Relaxed surfaces of Cu7Pt8In3 (Cmmm)

Miller indices refer to the conventional cell with roughly a = 11.8 Å, b = 11.8 Å, c = 3.7 Å. A slab's termination, or an adsorbate's site, needn't be the most stable one. Unless it was free, the lattice is the bulk crystal's, which may come from another functional.

A (331) slab (35 Cu, 15 In and 40 Pt atoms), relaxed in r2SCAN+rVV10:
90
Lattice="8.3813 0 0 -0.0532 13.8988 0 0 0 23.3562" pbc="T T F"
In 1.352 2.752 6.993
In 6.918 7.376 6.958
In 4.113 12.023 6.964
Cu 4.245 2.75 7.24
Pt 2.732 0.426 7.268
Pt 5.632 0.428 7.27
Pt 8.343 0.42 7.345
Cu 6.903 2.7 7.316
Cu 8.216 5.02 7.306
Pt 2.786 5.077 7.259
Pt 5.56 5.061 7.324
Cu 1.399 7.369 7.267
Cu 4.086 7.354 7.321
Pt 0.012 9.633 7.336
Pt 2.718 9.697 7.33
Pt 5.491 9.701 7.274
Cu 1.269 11.968 7.339
Cu 7.021 11.993 7.274
Pt 2.732 3.331 9.435
Pt 8.33 3.342 9.445
In 1.322 5.678 9.421
Cu 4.198 5.72 9.432
Cu 8.293 7.942 9.429
Pt 2.747 8.01 9.448
Pt 5.506 12.584 9.442
Cu 1.321 1.014 9.5
In 4.164 1.031 9.461
Cu 7.03 1.067 9.459
Pt 5.607 3.375 9.454
Cu 6.934 5.662 9.465
Pt 5.59 7.93 9.465
Cu 1.376 10.323 9.473
Cu 4.096 10.276 9.492
In 6.937 10.28 9.479
Pt -0.011 12.594 9.517
Pt 2.717 12.576 9.485
Cu 7.027 4.025 11.647
Pt 5.602 6.336 11.643
Cu 4.202 8.664 11.619
Pt 2.75 10.976 11.648
Pt 0.032 1.675 11.694
Pt 2.726 1.666 11.713
Pt 5.582 1.685 11.693
Cu 1.302 3.977 11.709
In 4.164 4.001 11.678
Pt 2.746 6.318 11.664
Pt 8.296 6.327 11.662
In 1.338 8.649 11.659
Cu 6.908 8.623 11.683
Pt 5.524 10.925 11.708
Cu 8.328 10.95 11.678
Cu 4.073 13.237 11.737
Cu 1.367 13.278 11.673
In 6.936 13.252 11.697
Pt 8.286 9.307 13.839
Cu 0.035 0.061 13.928
Pt 2.738 0.072 13.891
Cu 1.394 2.34 13.892
Cu 4.13 2.282 13.924
In 7.006 2.324 13.936
Pt 2.721 4.628 13.902
Pt -0.002 4.66 13.911
Pt 5.597 4.671 13.921
Cu 1.298 6.935 13.897
In 4.164 6.971 13.895
Cu 7.007 6.988 13.856
Pt 2.769 9.317 13.914
Pt 5.558 9.325 13.871
In 1.338 11.621 13.877
Cu 4.178 11.625 13.865
Cu 6.899 11.578 13.883
Pt 5.527 13.891 13.908
Cu 4.242 0.648 16.036
Pt 2.768 2.941 16.032
Cu 1.425 5.303 16.04
Pt -0.015 7.582 16.012
Cu 7.006 9.933 16.017
Pt 5.557 12.204 16.026
Pt 8.262 12.268 16.02
Cu 6.929 0.633 16.089
Pt 5.542 2.926 16.097
Cu 0.112 2.983 16.051
Cu 4.083 5.252 16.116
Pt 2.696 7.574 16.086
Pt 5.596 7.576 16.089
Cu 1.254 9.908 16.082
Pt 2.784 12.2 16.083
In 1.41 0.626 16.398
In 6.976 5.25 16.364
In 4.162 9.878 16.392

A (221) slab (28 Cu, 12 In and 32 Pt atoms), relaxed in r2SCAN+rVV10 with the first 30 atoms held:
72
Lattice="8.3813 0 0 -0.0532 11.175 0 0 0 25.0091" pbc="T T F"
Cu 1.356 11.016 10.419
In 6.947 10.982 10.45
Cu 4.083 10.952 10.476
Pt 0.027 2.09 10.9
Pt 2.736 2.065 10.922
Pt 5.579 2.088 10.901
Cu 7.021 4.4 11.327
Cu 1.307 4.331 11.388
In 4.164 4.365 11.357
Pt 2.749 6.642 11.813
Pt 8.301 6.641 11.814
Pt 5.592 6.665 11.793
Cu 4.192 8.953 12.239
In 1.328 8.923 12.265
Cu 6.919 8.889 12.295
Cu 0 0 12.743
Pt 2.786 0.034 12.714
Pt 5.542 11.141 12.773
Cu 4.136 2.222 13.247
Cu 1.409 2.286 13.191
In 7 2.252 13.221
Pt 0.027 4.534 13.672
Pt 2.736 4.51 13.694
Pt 5.579 4.533 13.673
In 4.164 6.81 14.129
Cu 7.021 6.844 14.099
Cu 1.307 6.775 14.16
Pt 2.749 9.087 14.585
Pt 5.592 9.11 14.565
Pt 8.301 9.085 14.586
Cu 8.167 6.219 7.415
Pt 2.806 6.438 7.385
In 6.959 8.663 7.39
Pt 5.529 6.449 7.451
Cu 1.383 8.586 7.745
Cu 4.089 8.62 7.788
Pt 0.011 10.784 8.211
Pt 2.721 10.838 8.236
Pt 5.495 10.842 8.18
In 4.181 1.985 8.335
Cu 7.048 1.89 8.594
Cu 1.324 1.867 8.652
Pt 2.724 4.141 8.987
Pt 5.633 4.177 8.985
Pt 8.33 4.121 9.057
In 1.305 6.423 9.514
Cu 6.929 6.397 9.579
Cu 4.183 6.481 9.574
Cu 8.29 8.678 9.949
Pt 5.602 8.677 9.992
Pt 2.734 8.752 9.994
In 1.386 0.205 14.997
Cu 4.222 0.194 14.985
Cu 6.995 0.161 14.992
Pt 5.571 2.436 15.513
Cu 0.056 2.536 15.474
Pt 2.752 2.512 15.513
Cu 1.396 4.702 15.977
Cu 4.115 4.657 16.049
In 6.982 4.625 16.309
Pt -0.004 6.906 16.331
Pt 2.706 6.87 16.394
Pt 5.592 6.881 16.386
Cu 6.991 9.073 16.829
Cu 1.299 9.069 16.865
Pt 5.631 0.096 17.147
Pt 8.356 0.061 17.235
In 4.162 8.989 17.194
Pt 2.809 0.072 17.252
Cu 7.045 2.185 17.545
Cu 4.208 2.191 17.596
In 1.384 2.323 17.902

A (100) slab (14 Cu, 6 In and 16 Pt atoms), relaxed in r2SCAN+rVV10:
36
Lattice="3.6958 0 0 0 11.8152 0 0 0 24.2747" pbc="T T F"
In 1.848 5.908 6.834
Pt 0 0 7.189
Cu 1.848 2.112 7.276
Cu 1.848 9.703 7.276
Pt 0 4.04 7.381
Pt 0 7.775 7.381
In 1.848 0 9.109
Pt 0 2.04 9.162
Cu 1.848 3.938 9.207
Cu 0 5.908 9.171
Cu 1.848 7.877 9.207
Pt 0 9.775 9.162
Pt 0 0 11.129
Cu 1.848 2.04 11.149
Pt 0 3.915 11.126
In 1.848 5.908 11.13
Pt 0 7.901 11.126
Cu 1.848 9.776 11.149
In 1.848 0 13.144
Pt 0 1.993 13.149
Cu 1.848 3.868 13.125
Pt 0 5.908 13.145
Cu 1.848 7.947 13.125
Pt 0 9.822 13.149
Cu 0 0 15.104
Cu 1.848 1.969 15.068
Pt 0 3.868 15.112
Pt 0 7.948 15.112
Cu 1.848 9.846 15.068
In 1.848 5.908 15.165
Pt 0 1.867 16.894
Pt 0 9.948 16.894
Cu 1.848 3.795 16.999
Cu 1.848 8.02 16.999
Pt 0 5.908 17.086
In 1.848 0 17.441

A (110) slab (28 Cu, 12 In and 32 Pt atoms), relaxed in r2SCAN+rVV10:
72
Lattice="7.3917 0 0 0 8.3813 0 0 0 31.1917" pbc="T T F"
Pt 0 5.524 7.422
Cu 0 0.286 7.519
Pt 0 2.826 7.482
In 1.921 7.082 8.439
In 5.471 7.082 8.439
Cu 1.907 4.133 8.604
Cu 5.485 4.133 8.604
Cu 1.846 1.484 8.739
Cu 5.545 1.484 8.739
Pt 3.696 5.624 9.841
Pt 3.696 2.792 9.917
Pt 3.696 0.07 9.962
Pt 0 0.047 10.085
Pt 0 2.782 10.094
Pt 0 5.684 10.064
Cu 1.873 1.355 11.385
Cu 5.519 1.355 11.385
In 1.871 4.247 11.401
In 5.521 4.247 11.401
Cu 1.873 7.079 11.43
Cu 5.519 7.079 11.43
Pt 0 2.823 12.835
Pt 3.696 2.813 12.816
Pt 0 5.659 12.843
Pt 3.696 5.664 12.824
Pt 0 8.355 12.837
Pt 3.696 8.361 12.816
In 1.848 1.39 14.228
In 5.544 1.39 14.228
Cu 1.85 6.977 14.179
Cu 5.542 6.977 14.179
Cu 1.851 4.25 14.258
Cu 5.541 4.25 14.258
Pt 0 5.592 15.543
Pt 3.696 5.593 15.538
Cu 0 0.001 15.601
Pt 3.696 2.789 15.649
Cu 3.696 8.38 15.591
Pt 0 2.788 15.653
Cu 1.845 4.131 16.934
Cu 5.547 4.131 16.934
Cu 1.846 1.405 17.013
Cu 5.546 1.405 17.013
In 1.848 6.991 16.963
In 5.544 6.991 16.963
Pt 3.696 2.722 18.349
Pt 0 0.02 18.376
Pt 3.696 0.026 18.355
Pt 0 2.717 18.368
Pt 0 5.568 18.376
Pt 3.696 5.558 18.356
Cu 1.823 1.302 19.762
Cu 5.569 1.302 19.762
In 1.825 4.135 19.791
In 5.567 4.135 19.791
Cu 1.823 7.026 19.807
Cu 5.569 7.026 19.807
Pt 3.696 2.697 21.128
Pt 3.696 5.6 21.098
Pt 3.696 8.335 21.107
Pt 0 8.311 21.23
Pt 0 5.589 21.274
Pt 0 2.757 21.351
Cu 1.85 6.897 22.453
Cu 5.542 6.897 22.453
Cu 1.789 4.248 22.588
Cu 5.603 4.248 22.588
In 1.775 1.299 22.752
In 5.617 1.299 22.752
Pt 3.696 5.555 23.71
Cu 3.696 8.095 23.672
Pt 3.696 2.857 23.769
